Relaxed point defects in SrGeO3 (C2/c)

Each is one defect in a periodic cell, named by the atoms that it adds and removes. Nearby atoms may have rearranged, and its site needn't be the most stable one. Unless it was free, the lattice is the bulk crystal's, which may come from another functional.

One interstitial Al atom (AlGe18O54Sr18, charge +1), loosely relaxed in r2SCAN:
91
Lattice="-4.0989 0 10.4936 12.5624 0 0.0006 6.2812 10.9085 0.0003" pbc="T T T"
Sr 13.641 5.301 0.05
Sr 5.26 5.483 0.015
O 13.594 2.485 0.132
Sr 9.422 5.44 0.097
Al 1.035 0.843 0.705
O 7.465 6.551 1.023
O 13.699 10.109 0.96
O 5.397 3.301 1.092
O 15.522 6.601 1.079
O 11.618 6.666 1.058
O 9.124 2.994 1.182
O 5.825 10.847 1.184
O 8.732 10.754 1.209
O 16.551 8.861 2.269
O 11.296 9.941 2.32
O 13.067 4.705 2.492
Ge 13.05 10.51 2.519
O 6.747 1.405 2.587
Ge 11.702 5.89 2.617
O 5.242 6.222 2.635
Ge 6.909 6.915 2.633
Ge 3.636 7.067 2.601
O 6.84 8.734 2.579
Ge 5.436 9.871 2.618
O 3.818 1.67 2.661
O 11.435 2.385 2.66
Ge 5.379 2.591 2.676
O 10.097 5.036 2.705
Ge 9.759 10.82 2.659
Ge 0.76 2.791 2.801
Ge 9.867 3.232 2.752
O 11.77 6.718 4.143
O 13.619 10.047 4.083
O 7.522 6.569 4.202
O 3.04 6.85 4.212
O 5.275 10.415 4.241
O 5.447 3.253 4.257
O 9.287 10.354 4.253
O 9.264 2.943 4.358
O 1.016 2.967 4.569
Sr 1.12 5.387 5.219
Sr 9.443 5.43 5.235
Sr 11.564 8.948 5.18
Sr -1.043 1.757 5.344
Sr 7.343 1.798 5.325
Sr 5.344 5.455 5.274
Sr 7.383 9.092 5.272
Sr 15.657 9.186 5.295
Sr 3.069 1.895 5.354
O 5.38 0.634 6.238
O 9.466 7.679 6.201
O 3.268 4.145 6.267
O 7.233 4.304 6.341
O 11.627 4.353 6.25
O 5.464 7.949 6.259
O 9.417 0.44 6.42
O 0.857 0.581 6.412
O 13.485 8.043 6.369
Ge 4.817 0.257 7.829
Ge 9.494 8.282 7.817
O 10.955 9.358 7.828
O 3.167 1.02 7.88
Ge 7.819 3.975 7.928
Ge 11.105 4.011 7.855
O 9.456 4.737 7.949
Ge 3.243 4.781 7.875
O 1.751 5.823 7.889
O 4.732 5.815 7.925
Ge 1.567 7.623 7.906
Ge 4.901 7.612 7.858
O 3.238 8.335 7.87
O 8.017 9.335 7.916
Ge 1.532 0.23 7.956
Ge 9.461 1.145 8.006
O -1.614 2.187 7.952
O 7.958 2.153 7.982
O 5.394 0.577 9.437
O 3.227 4.033 9.433
O -0.717 4.419 9.373
O 9.539 7.552 9.389
O -3.05 0.153 9.456
O 7.159 4.351 9.484
O 1.061 7.955 9.548
O 5.479 7.973 9.465
O 1.021 0.563 9.587
Sr -0.564 2.188 10.392
Sr 3.322 8.824 10.432
Sr 11.489 8.926 10.384
Sr 3.245 1.817 10.487
Sr 6.957 2.068 10.459
Sr 7.547 8.835 10.468

One interstitial Al atom (AlGe18O54Sr18, charge +2, atomic moments summing to 0.7 μB), loosely relaxed in r2SCAN:
91
Lattice="-4.0989 0 10.4936 12.5624 0 0.0006 6.2812 10.9085 0.0003" pbc="T T T"
Sr 3.143 1.827 0.049
Sr 5.225 5.43 0.033
Sr 13.61 5.434 0.006
Al 9.386 0.609 0.725
O 14.168 10.628 0.743
O 7.497 6.66 0.942
O 13.816 3.01 1.027
O 11.465 6.809 1.003
O 5.131 3.248 1.124
O 9.298 10.177 1.073
O 15.535 6.413 1.155
O 17.182 10.745 1.199
O 9.285 2.293 1.251
O 10.043 4.867 2.323
O 6.53 8.853 2.276
O 11.682 9.84 2.448
Ge 6.887 7.056 2.515
O 6.73 1.439 2.558
O 11.627 2.463 2.602
Ge 13.24 3.307 2.645
O 12.974 5.094 2.635
Ge 11.441 6.062 2.561
O 5.29 6.201 2.636
O 16.219 8.655 2.616
Ge 5.052 9.789 2.641
Ge 9.998 10.519 2.626
O 3.767 1.427 2.654
Ge 5.249 2.466 2.681
Ge 9.952 3.116 2.686
Ge 3.595 6.835 2.719
Ge 13.404 10.519 2.658
O 11.345 6.749 4.139
O 7.582 6.824 4.078
O 1.285 2.956 4.215
O 9.441 10.156 4.234
O 5.226 10.446 4.214
O 9.376 2.937 4.299
O 5.282 3.155 4.266
O 3.059 6.525 4.33
O 13.637 10.347 4.428
Sr 5.299 5.405 5.229
Sr 11.576 9.023 5.21
Sr 7.408 9.137 5.232
Sr -0.926 1.767 5.292
Sr 3.204 1.833 5.276
Sr 7.346 1.809 5.293
Sr 1.07 5.421 5.277
Sr 9.39 5.534 5.251
Sr 15.612 9.142 5.275
O 11.664 4.303 6.207
O 5.418 7.98 6.15
O 9.563 0.424 6.303
O 1.031 0.702 6.323
O 3.181 4.032 6.329
O 7.23 4.391 6.32
O 9.503 7.759 6.31
O 13.435 7.917 6.349
O 5.396 0.688 6.373
Ge 4.859 7.644 7.748
Ge 11.152 4.012 7.837
O 4.703 5.839 7.799
O 3.191 8.367 7.823
Ge 1.564 0.343 7.926
Ge 9.555 1.137 7.863
O -1.543 2.197 7.908
O 8.084 2.209 7.858
Ge 7.858 4.013 7.88
Ge 3.228 4.784 7.877
O 9.498 4.773 7.886
O 1.727 5.8 7.903
Ge 1.545 7.599 7.907
Ge 9.469 8.408 7.902
O 7.992 9.45 7.919
Ge 4.846 0.352 7.967
O 3.213 1.109 8.055
O 10.949 9.471 8.077
O 5.478 7.998 9.332
O -0.785 4.39 9.403
O -3.04 0.466 9.472
O 0.928 0.691 9.504
O 5.638 0.843 9.473
O 3.292 4.181 9.505
O 7.29 4.277 9.513
O 9.437 7.639 9.458
O 1.026 7.95 9.534
Sr 7.767 1.948 10.419
Sr 5.362 5.609 10.377
Sr 3.381 9.085 10.379
Sr 2.821 2.069 10.455
Sr 11.469 8.576 10.477
Sr 7.341 9.046 10.491

One interstitial Cl atom (ClGe18O54Sr18, charge -1), relaxed in r2SCAN:
91
Lattice="-4.0989 0 10.4936 12.5624 0 0.0006 6.2812 10.9085 0.0003" pbc="T T T"
Sr 9.442 5.47 0.004
Sr 11.461 9.064 0.013
Sr 11.485 1.757 0.064
Sr 7.385 1.856 0.056
Sr 15.706 9.129 0.056
O 13.597 10.126 0.93
O 13.749 2.985 0.967
O 5.19 3.187 1.037
O 9.232 3.161 1.041
O 7.46 6.571 0.961
O 11.526 6.842 1.024
O 17.995 10.387 0.989
O 15.57 6.543 1.083
O 9.239 10.214 1.078
Cl 9.441 0.607 2.592
O 6.639 1.413 2.612
O 3.694 1.466 2.631
Ge 5.19 2.491 2.62
O 11.544 2.631 2.613
Ge 13.203 3.344 2.578
O 13.068 5.15 2.599
O 5.281 6.096 2.619
Ge 11.554 6.166 2.619
Ge 6.919 6.895 2.582
O 6.767 8.685 2.619
O 16.427 8.676 2.627
Ge 5.301 9.801 2.618
O 11.491 9.802 2.614
Ge 13.192 10.519 2.582
Ge 9.849 3.306 2.659
O 10.083 5.134 2.655
Ge 3.649 6.884 2.653
Ge 9.861 10.558 2.658
O 1.257 2.965 4.149
O 5.241 3.182 4.205
O 7.531 6.532 4.162
O 11.593 6.852 4.208
O 13.644 10.077 4.203
O 5.458 10.396 4.243
O 9.316 3.124 4.312
O 3.071 6.58 4.264
O 9.313 10.244 4.279
Sr -0.988 1.756 5.178
Sr 7.393 1.804 5.184
Sr 5.311 5.398 5.238
Sr 9.461 5.509 5.244
Sr 13.656 5.474 5.24
Sr 7.382 9.058 5.24
Sr 11.563 9.063 5.231
Sr 15.702 9.142 5.189
Sr 3.139 1.855 5.26
O 9.456 0.439 6.247
O 11.717 4.312 6.211
O 5.401 7.926 6.205
O 0.941 0.748 6.346
O 5.429 0.717 6.25
O 3.17 4.075 6.278
O 7.195 4.321 6.341
O 9.472 7.724 6.299
O 13.479 7.96 6.326
Ge 9.486 1.115 7.841
O -1.597 2.167 7.819
Ge 11.144 3.971 7.811
Ge 4.838 7.612 7.815
O 3.19 8.373 7.849
Ge 1.561 0.374 7.917
Ge 4.868 0.372 7.855
O 3.217 1.124 7.896
O 8.002 2.157 7.877
Ge 7.838 3.964 7.904
O 9.49 4.721 7.85
Ge 3.191 4.75 7.869
O 1.718 5.812 7.881
O 4.67 5.804 7.86
Ge 1.537 7.619 7.901
Ge 9.5 8.421 7.879
O 8.02 9.475 7.886
O 10.979 9.475 7.874
O -3.03 0.424 9.423
O 5.478 0.709 9.443
O 3.198 4.049 9.446
O -0.802 4.322 9.389
O 5.476 7.976 9.378
O 0.99 0.698 9.521
O 7.301 4.302 9.519
O 9.531 7.711 9.451
O 0.969 7.942 9.508
Sr -0.98 1.805 10.48
Sr 1.107 5.398 10.492
Sr 9.546 5.503 10.468
Sr 3.268 9.101 10.483

One interstitial Cl atom (ClGe18O54Sr18, charge +1), relaxed in r2SCAN:
91
Lattice="-4.0989 0 10.4936 12.5624 0 0.0006 6.2812 10.9085 0.0003" pbc="T T T"
Sr 3.161 1.816 0.035
Sr 7.381 1.821 0.003
Sr 5.203 5.389 0.028
Sr 7.356 9.103 0.021
O 13.582 2.988 0.768
O 7.402 6.521 0.998
O 11.403 6.848 1.03
O 13.718 10.163 0.956
O 9.39 2.826 1.118
O 5.316 3.172 1.086
O 15.474 6.628 1.11
O 9.266 10.218 1.102
O 17.84 10.508 1.061
Ge 13.049 3.389 2.342
O 6.838 1.383 2.584
O 12.924 5.136 2.587
Ge 11.429 6.188 2.618
Ge 6.836 6.877 2.599
O 6.703 8.686 2.612
O 16.313 8.802 2.601
O 11.552 9.723 2.632
Ge 5.262 9.794 2.63
Ge 13.21 10.481 2.585
O 3.901 1.39 2.682
Ge 5.378 2.448 2.66
Ge 9.886 3.248 2.714
O 10.013 5.051 2.65
O 5.153 6.161 2.663
Ge 3.533 7.009 2.682
Ge 9.922 10.51 2.677
O 11.608 2.538 2.876
Cl 3.001 4.053 3.038
O 1.726 3.108 3.68
O 7.471 6.519 4.166
O 11.504 6.824 4.22
O 13.799 10.148 4.179
O 5.298 10.452 4.231
O 9.33 2.906 4.312
O 5.495 3.098 4.265
O 2.968 6.78 4.31
O 9.34 10.214 4.288
Sr 7.363 9.046 5.219
Sr 11.574 9.043 5.25
Sr 7.398 1.749 5.278
Sr 3.305 1.778 5.322
Sr 5.307 5.381 5.252
Sr 9.385 5.468 5.273
Sr 13.582 5.638 5.306
Sr 15.723 9.133 5.285
Sr -1.114 1.686 5.352
O 5.419 0.639 6.241
O 3.101 4.053 6.245
O 11.738 4.243 6.217
O 5.409 7.931 6.227
O 9.473 0.431 6.336
O 0.984 0.838 6.282
O 7.229 4.339 6.339
O 9.409 7.693 6.269
O 13.442 7.959 6.391
Ge 4.849 0.296 7.846
Ge 11.164 3.965 7.84
Ge 3.167 4.725 7.845
O 4.644 5.783 7.821
Ge 4.835 7.59 7.827
Ge 9.423 8.414 7.837
O 10.939 9.41 7.842
O 7.967 9.504 7.805
Ge 1.545 0.403 7.867
O 3.224 1.099 7.869
Ge 9.481 1.117 7.926
O -1.595 2.159 7.909
O 8.003 2.172 7.905
Ge 7.844 3.985 7.912
O 9.511 4.72 7.857
O 1.703 5.802 7.9
O 3.19 8.366 7.874
Ge 1.545 7.612 7.952
O 5.459 0.633 9.424
O 3.23 4.027 9.427
O -0.798 4.341 9.418
O 9.413 7.749 9.43
O 5.451 7.923 9.41
O -3.059 0.412 9.495
O 0.983 0.709 9.48
O 7.269 4.343 9.507
O 1.006 7.932 9.568
Sr 7.344 1.723 10.421
Sr 9.516 5.569 10.407
Sr 5.289 5.447 10.465
Sr 7.354 9.067 10.469
Sr 11.589 9.075 10.492

One interstitial Cl atom (ClGe18O54Sr18, atomic moments summing to 0.9 μB), loosely relaxed in r2SCAN:
91
Lattice="-4.0989 0 10.4936 12.5624 0 0.0006 6.2812 10.9085 0.0003" pbc="T T T"
Sr 11.514 1.769 0.027
Sr 15.697 9.112 0.047
O 13.57 10.163 0.852
O 13.736 2.966 0.972
O 5.161 3.198 1.025
O 7.468 6.555 0.957
O 11.531 6.854 1.021
O 17.938 10.44 1.046
O 9.244 3.02 1.115
O 15.568 6.555 1.086
O 9.269 10.186 1.078
Ge 13.126 10.563 2.477
O 6.617 1.436 2.591
O 3.691 1.455 2.631
Ge 5.162 2.514 2.611
O 11.53 2.594 2.635
Ge 13.195 3.32 2.584
O 13.043 5.128 2.602
O 10.067 5.151 2.61
O 5.287 6.103 2.622
Ge 11.557 6.176 2.611
Ge 6.934 6.88 2.579
O 6.803 8.681 2.592
O 16.439 8.675 2.636
Ge 5.337 9.757 2.643
Cl 9.336 0.557 2.704
Ge 9.881 3.348 2.709
Ge 3.649 6.881 2.658
O 11.501 9.788 2.675
Ge 9.851 10.552 2.666
O 13.803 10.145 4.058
O 1.254 2.957 4.156
O 5.233 3.187 4.203
O 7.542 6.542 4.166
O 11.577 6.854 4.204
O 9.33 3.138 4.342
O 3.074 6.581 4.27
O 9.314 10.229 4.286
O 5.449 10.376 4.259
Sr -0.971 1.754 5.207
Sr 7.369 1.888 5.213
Sr 5.302 5.402 5.241
Sr 1.099 5.459 5.237
Sr 3.219 9.105 5.239
Sr 3.138 1.851 5.264
Sr 9.466 5.523 5.266
Sr 7.395 9.049 5.257
Sr 11.543 9.048 5.262
O 9.438 0.434 6.238
O 5.452 0.684 6.236
O 11.716 4.315 6.213
O 5.411 7.923 6.218
O 0.953 0.728 6.335
O 3.159 4.072 6.283
O 7.188 4.329 6.346
O 9.498 7.742 6.301
O 13.502 8.003 6.306
Ge 9.478 1.113 7.832
O -1.604 2.165 7.813
Ge 11.138 3.972 7.81
Ge 4.84 7.598 7.824
O 3.201 8.378 7.846
Ge 1.57 0.366 7.909
Ge 4.885 0.368 7.85
O 3.228 1.113 7.883
O 8 2.165 7.869
Ge 7.838 3.973 7.909
O 9.487 4.732 7.853
Ge 3.182 4.76 7.867
O 1.714 5.833 7.872
O 4.674 5.795 7.859
Ge 1.54 7.64 7.89
Ge 9.509 8.424 7.892
O 8.02 9.465 7.891
O 10.991 9.471 7.884
O -3.046 0.423 9.417
O 5.486 0.719 9.438
O -0.809 4.319 9.389
O 5.458 7.951 9.398
O 0.989 0.707 9.507
O 3.201 4.068 9.451
O 7.293 4.293 9.526
O 9.536 7.705 9.458
O 0.974 7.97 9.498
Sr -0.985 1.812 10.467
Sr 3.239 1.868 10.491
Sr 1.098 5.416 10.483
Sr 5.342 5.465 10.485
Sr 9.553 5.49 10.475
Sr 3.258 9.106 10.477
Sr 7.344 9.052 10.471

One interstitial B atom (BGe18O54Sr18, charge +3), loosely relaxed in r2SCAN:
91
Lattice="-4.0989 0 10.4936 12.5624 0 0.0006 6.2812 10.9085 0.0003" pbc="T T T"
Sr 9.414 5.42 0.002
Sr 5.254 5.492 0.009
B 1.062 0.625 0.832
O 7.492 6.553 0.996
O 11.594 6.754 1.018
O 13.657 10.152 0.952
O 1.102 2.082 1.133
O 9.15 2.941 1.127
O 5.341 3.299 1.075
O 15.536 6.687 1.051
O 6.056 10.882 1.227
O 8.554 10.776 1.26
O 12.996 4.704 2.236
O 16.654 8.92 2.212
O 11.214 9.994 2.257
Ge 11.64 5.944 2.542
Ge 12.989 10.539 2.504
O 6.694 1.434 2.604
O 3.732 1.694 2.608
O 11.381 2.351 2.606
Ge 13.063 2.956 2.621
O 5.259 6.244 2.611
Ge 6.953 6.882 2.619
Ge 3.682 7.13 2.565
O 6.929 8.706 2.612
Ge 5.557 9.859 2.632
Ge 5.314 2.603 2.665
Ge 9.792 3.234 2.712
O 10.087 5.02 2.651
Ge 9.686 10.845 2.672
O 11.795 6.656 4.109
O 13.564 10.063 4.065
O 1.141 2.786 4.198
O 7.542 6.491 4.188
O 3.035 6.91 4.156
O 5.344 10.455 4.227
O 9.285 2.917 4.336
O 5.361 3.234 4.263
O 9.269 10.384 4.274
Sr 9.461 5.426 5.247
Sr 11.562 8.955 5.164
Sr 7.307 1.824 5.307
Sr 1.162 5.495 5.25
Sr 5.345 5.463 5.257
Sr 7.388 9.089 5.282
Sr 15.644 9.197 5.265
Sr -1.026 1.738 5.368
Sr 3.15 1.916 5.353
O 5.38 0.696 6.237
O 3.187 4.189 6.237
O 9.474 7.685 6.181
O 5.423 7.96 6.208
O 11.744 4.265 6.272
O 13.492 7.985 6.326
O 0.896 0.715 6.387
O 7.204 4.256 6.387
O 9.482 0.356 6.584
Ge 4.826 0.295 7.824
Ge 4.88 7.635 7.817
Ge 9.492 8.37 7.764
O 8.012 9.413 7.835
O 10.976 9.399 7.768
Ge 1.538 0.308 7.93
O 3.186 1.067 7.909
Ge 11.152 4.016 7.875
O 9.492 4.742 7.88
Ge 3.22 4.8 7.86
O 1.732 5.849 7.917
O 4.716 5.832 7.892
Ge 1.556 7.653 7.899
O 3.222 8.381 7.864
Ge 7.848 3.979 7.959
Ge 9.494 1.156 8.108
O -1.608 2.2 8.055
O 8.009 2.155 8.08
O 5.422 0.568 9.437
O 3.245 4.047 9.415
O 9.514 7.692 9.357
O 5.473 8.008 9.415
O -0.807 4.404 9.458
O 1.051 8.029 9.529
O 0.981 0.591 9.557
O 7.314 4.307 9.583
O -3.019 0.464 9.776
Sr 9.559 5.578 10.422
Sr 3.329 8.832 10.419
Sr 7.512 8.932 10.407
Sr 11.476 8.998 10.372
Sr 3.21 1.833 10.476
Sr 7.026 1.929 10.474
Sr -0.638 2.105 10.465

One interstitial B atom (BGe18O54Sr18, charge +1), loosely relaxed in r2SCAN:
91
Lattice="-4.0989 0 10.4936 12.5624 0 0.0006 6.2812 10.9085 0.0003" pbc="T T T"
Sr 3.17 1.831 0.041
Sr 13.633 5.494 0.001
Sr 7.166 1.943 0.073
Sr 5.22 5.392 0.077
Sr 11.339 9.062 0.099
O 8.561 0.042 0.851
O 7.487 6.704 0.932
O 13.797 3.019 1.001
O 11.421 6.803 1.009
O 5.224 3.184 1.122
O 15.565 6.525 1.106
O 9.166 10.245 1.06
B 9.599 0.726 1.241
O 9.492 2.158 1.355
O 10.892 0.16 1.48
O 6.453 8.927 2.166
O 10.079 4.814 2.287
O 6.632 1.177 2.518
Ge 6.87 7.147 2.491
Ge 13.183 10.102 2.547
O 3.694 1.437 2.639
Ge 13.324 3.342 2.643
O 13.011 5.129 2.596
Ge 11.453 6.05 2.563
O 16.212 8.752 2.642
Ge 5.268 2.332 2.651
O 5.283 6.28 2.657
Ge 3.584 6.925 2.685
O 11.288 9.636 2.735
Ge 5.052 9.858 2.736
Ge 9.753 10.531 2.684
O 11.731 2.493 2.821
Ge 10.064 3.105 2.783
O 7.619 6.95 4.03
O 1.415 3.07 4.21
O 5.351 3.082 4.22
O 11.333 6.671 4.164
O 9.35 2.923 4.332
O 3.019 6.562 4.278
O 13.624 10.131 4.292
O 9.075 10.317 4.272
O 5.267 10.415 4.338
Sr 7.339 1.598 5.149
Sr 5.227 5.342 5.193
Sr 9.339 5.549 5.248
Sr 11.483 8.99 5.219
Sr 3.207 1.813 5.282
Sr 1.067 5.429 5.282
Sr 15.562 9.084 5.297
Sr -0.868 1.774 5.363
Sr 7.337 9.123 5.384
O 5.346 7.905 6.135
O 5.307 0.569 6.168
O 11.677 4.296 6.219
O 9.528 0.397 6.284
O 7.214 4.563 6.32
O 3.198 4.033 6.354
O 9.408 7.717 6.353
O 13.382 7.85 6.373
O 1.049 0.814 6.469
O 8.09 2.287 7.723
Ge 4.817 7.605 7.747
Ge 9.509 1.165 7.823
Ge 11.143 4.016 7.845
Ge 7.85 4.075 7.842
O 4.69 5.808 7.848
O 3.149 8.325 7.816
Ge 4.982 0.307 7.856
O -1.567 2.2 7.897
Ge 3.226 4.738 7.927
O 9.508 4.812 7.889
Ge 1.499 7.556 7.933
Ge 9.45 8.414 7.931
O 7.981 9.476 7.942
Ge 1.661 0.374 8.022
O 1.722 5.756 7.964
O 10.955 9.42 7.976
O 3.339 1.063 8.125
O 6.021 0.69 9.161
O 5.45 8.014 9.316
O -3.086 0.496 9.429
O -0.791 4.375 9.417
O 3.326 4.12 9.549
O 7.278 4.31 9.479
O 9.433 7.734 9.529
O 1.056 0.668 9.63
O 1.01 7.947 9.556
Sr 7.67 1.949 10.329
Sr 3.33 9.116 10.312
Sr 5.354 5.631 10.379
Sr 11.496 8.831 10.46

One interstitial B atom (BGe18O54Sr18, charge +2, atomic moments summing to 0.8 μB), loosely relaxed in r2SCAN:
91
Lattice="-4.0989 0 10.4936 12.5624 0 0.0006 6.2812 10.9085 0.0003" pbc="T T T"
Sr 5.202 5.453 0.013
Sr 13.619 5.467 0.001
B 9.393 0.581 0.948
O 7.488 6.705 0.942
O 13.775 2.951 0.98
O 5.177 3.239 1.044
O 11.412 6.794 1.006
O 9.366 10.155 0.997
O 15.534 6.521 1.104
O 14.473 10.653 1.315
O 16.987 10.854 1.335
O 9.28 2.018 1.41
O 10.045 4.722 2.238
O 6.421 8.906 2.188
O 11.803 9.96 2.262
Ge 11.398 5.973 2.529
Ge 6.84 7.122 2.494
Ge 10.051 10.526 2.541
O 3.799 1.425 2.611
Ge 5.207 2.567 2.642
Ge 13.243 3.261 2.609
O 12.956 5.052 2.585
O 5.265 6.232 2.613
O 6.755 1.621 2.655
O 11.647 2.388 2.661
Ge 9.963 2.997 2.741
Ge 3.566 6.869 2.694
O 16.17 8.683 2.711
Ge 4.977 9.839 2.695
Ge 13.344 10.77 2.694
O 11.288 6.676 4.102
O 7.551 6.889 4.053
O 9.507 10.043 4.108
O 1.312 2.962 4.182
O 5.202 3.245 4.224
O 3.032 6.494 4.294
O 13.776 10.299 4.282
O 5.252 10.434 4.279
O 9.379 2.924 4.359
Sr 5.275 5.445 5.209
Sr 11.563 8.977 5.233
Sr -0.905 1.761 5.342
Sr 3.217 1.836 5.272
Sr 7.303 1.838 5.342
Sr 1.064 5.381 5.255
Sr 9.351 5.532 5.259
Sr 15.658 9.115 5.306
Sr 7.445 9.156 5.253
O 5.29 0.554 6.083
O 5.432 7.978 6.136
O 11.646 4.295 6.225
O 9.497 0.421 6.317
O 1.074 0.724 6.335
O 3.148 4.038 6.322
O 7.195 4.373 6.321
O 9.526 7.729 6.327
O 13.466 7.902 6.312
Ge 4.858 7.627 7.724
Ge 11.111 4.006 7.847
O 4.694 5.827 7.776
O 3.198 8.357 7.807
Ge 1.693 0.371 7.916
Ge 5.069 0.41 7.871
Ge 9.492 1.129 7.882
O -1.599 2.188 7.922
O 8.02 2.204 7.872
Ge 7.813 4.011 7.896
Ge 3.216 4.775 7.874
O 9.457 4.768 7.899
O 1.72 5.8 7.919
Ge 1.543 7.601 7.888
Ge 9.547 8.444 7.899
O 8.052 9.469 7.878
O 3.343 1.114 7.983
O 11.03 9.484 7.984
O 5.471 7.977 9.307
O -0.814 4.379 9.41
O -3.117 0.45 9.484
O 1.067 0.686 9.517
O 3.31 4.178 9.504
O 7.228 4.267 9.519
O 9.485 7.736 9.494
O 1.044 7.984 9.511
O 5.309 0.642 9.98
Sr 7.585 1.872 10.43
Sr 3.049 2.01 10.413
Sr 5.33 5.623 10.371
Sr 11.549 8.802 10.437
Sr 7.331 9 10.394
Sr 3.388 9.081 10.354
Sr -0.921 1.835 10.481

One interstitial C atom (CGe18O54Sr18, charge +2), loosely relaxed in r2SCAN:
91
Lattice="-4.0989 0 10.4936 12.5624 0 0.0006 6.2812 10.9085 0.0003" pbc="T T T"
Sr 7.377 1.831 0.027
Sr 9.43 5.471 0.025
Sr 11.504 9.038 0.01
Sr 7.295 9.143 0.004
Sr 15.659 9.055 0.104
O 13.504 3.117 0.396
O 7.444 6.594 0.984
O 11.622 6.794 1.047
O 13.656 10.252 1.031
O 9.36 2.87 1.082
O 5.003 3.225 1.068
O 15.519 6.548 1.111
O 17.824 10.488 1.084
O 9.092 10.447 1.153
Ge 13.209 3.293 2.083
O 6.516 1.499 2.618
Ge 10.006 3.229 2.644
O 10.175 5.034 2.636
O 5.249 6.133 2.646
Ge 11.654 6.088 2.62
Ge 6.896 6.913 2.599
O 6.765 8.727 2.643
O 11.366 9.917 2.631
Ge 13.062 10.598 2.613
O 3.176 1.834 2.718
O 11.706 2.503 2.652
Ge 5.19 2.703 2.673
O 13.128 4.979 2.67
Ge 3.6 6.902 2.68
O 16.361 8.71 2.655
Ge 5.275 9.774 2.653
Ge 9.689 10.539 2.739
C 2.057 2.464 3.153
O 9.405 2.86 4.223
O 7.521 6.566 4.174
O 11.678 6.83 4.179
O 13.702 10.239 4.172
O 1.752 2.62 4.32
O 5.148 3.193 4.301
O 3.049 6.596 4.297
O 5.302 10.438 4.251
O 9.296 10.409 4.397
Sr 9.441 5.47 5.202
Sr -1.008 1.718 5.284
Sr 7.428 1.792 5.258
Sr 5.309 5.494 5.319
Sr 13.653 5.567 5.339
Sr 11.607 9.022 5.272
Sr 7.334 9.071 5.29
Sr 15.696 9.129 5.254
Sr 3.478 1.824 5.736
O 11.719 4.265 6.14
O 9.448 0.456 6.246
O 7.237 4.282 6.227
O 9.445 7.701 6.254
O 5.394 7.968 6.278
O 5.549 0.635 6.399
O 1.001 0.813 6.404
O 3.182 4.122 6.361
O 13.507 7.978 6.351
Ge 9.46 1.125 7.843
O -1.62 2.181 7.821
Ge 7.825 3.997 7.833
Ge 11.143 3.989 7.757
O 9.489 4.746 7.78
Ge 9.464 8.389 7.841
O 11.014 9.332 7.83
O 7.98 9.441 7.849
O 7.985 2.182 7.865
Ge 3.191 4.813 7.949
O 1.716 5.865 7.939
O 4.665 5.866 7.936
Ge 1.544 7.673 7.948
Ge 4.833 7.673 7.898
O 3.186 8.434 7.901
Ge 4.925 0.199 7.962
Ge 1.551 0.332 7.965
O 3.268 0.969 8.04
O -0.773 4.368 9.313
O -3.057 0.41 9.41
O 7.192 4.411 9.382
O 3.199 4.067 9.511
O 9.46 7.798 9.464
O 5.446 8.04 9.475
O 5.454 0.523 9.563
O 0.98 0.647 9.573
O 0.97 7.995 9.554
Sr -1.01 1.855 10.331
Sr 9.537 5.585 10.304
Sr 7.328 1.718 10.378
Sr 1.065 5.471 10.489

One interstitial C atom (CGe18O54Sr18, charge +4), loosely relaxed in r2SCAN:
91
Lattice="-4.0989 0 10.4936 12.5624 0 0.0006 6.2812 10.9085 0.0003" pbc="T T T"
Sr 9.416 5.42 0.006
Sr 5.257 5.508 0.013
C 1.061 0.62 0.819
O 13.645 10.154 0.948
O 7.499 6.546 1.002
O 11.606 6.74 1.022
O 15.54 6.701 1.047
O 1.102 2.002 1.098
O 9.128 2.938 1.137
O 5.349 3.319 1.073
O -0.163 0.028 1.211
O 8.466 10.813 1.262
O 16.711 8.936 2.147
O 12.985 4.637 2.177
O 11.167 10.034 2.199
Ge 11.652 5.916 2.535
Ge 12.967 10.543 2.491
O 6.663 1.436 2.613
O 3.695 1.731 2.566
O 11.366 2.297 2.578
Ge 13.029 2.921 2.64
O 5.268 6.266 2.618
Ge 6.966 6.882 2.623
Ge 3.692 7.15 2.552
O 6.975 8.722 2.589
Ge 5.3 2.624 2.66
Ge 9.782 3.212 2.718
O 10.104 4.991 2.662
Ge 5.593 9.841 2.65
Ge 9.687 10.892 2.698
O 11.827 6.622 4.101
O 3.039 6.952 4.142
O 13.526 10.054 4.052
O 1.136 2.729 4.191
O 7.549 6.508 4.195
O 5.361 10.463 4.223
O 9.299 2.888 4.347
O 5.332 3.238 4.263
O 9.251 10.408 4.277
Sr 9.469 5.42 5.238
Sr 11.567 8.931 5.172
Sr 7.273 1.841 5.284
Sr 1.178 5.521 5.278
Sr 5.343 5.471 5.259
Sr 7.395 9.075 5.302
Sr 15.62 9.195 5.283
Sr -1.025 1.728 5.394
Sr 3.149 1.931 5.393
O 5.37 0.709 6.239
O 3.185 4.205 6.24
O 9.48 7.679 6.171
O 5.418 7.963 6.202
O 11.755 4.249 6.272
O 13.498 7.981 6.329
O 0.896 0.711 6.392
O 7.2 4.233 6.382
O 9.512 0.319 6.654
Ge 4.821 0.291 7.822
Ge 4.887 7.634 7.813
Ge 9.497 8.367 7.754
O 8.014 9.405 7.832
O 10.981 9.397 7.752
Ge 1.535 0.298 7.934
O 3.181 1.061 7.921
Ge 11.157 4.04 7.876
O 9.49 4.745 7.87
Ge 3.226 4.803 7.868
O 4.725 5.832 7.894
O 1.735 5.851 7.928
Ge 1.559 7.654 7.906
O 3.226 8.376 7.869
Ge 7.842 3.992 7.957
Ge 9.494 1.194 8.122
O -1.612 2.215 8.099
O 8.007 2.156 8.118
O 9.521 7.694 9.348
O 5.42 0.559 9.435
O 3.254 4.046 9.419
O 5.474 8.007 9.415
O -0.807 4.425 9.459
O 1.061 8.04 9.535
O 0.968 0.58 9.559
O 7.313 4.313 9.581
O -3.001 0.449 9.861
Sr -0.588 2.141 10.448
Sr 9.568 5.594 10.414
Sr 3.339 8.781 10.409
Sr 7.521 8.915 10.396
Sr 11.468 9 10.356
Sr 3.199 1.83 10.475
Sr 6.969 1.961 10.463
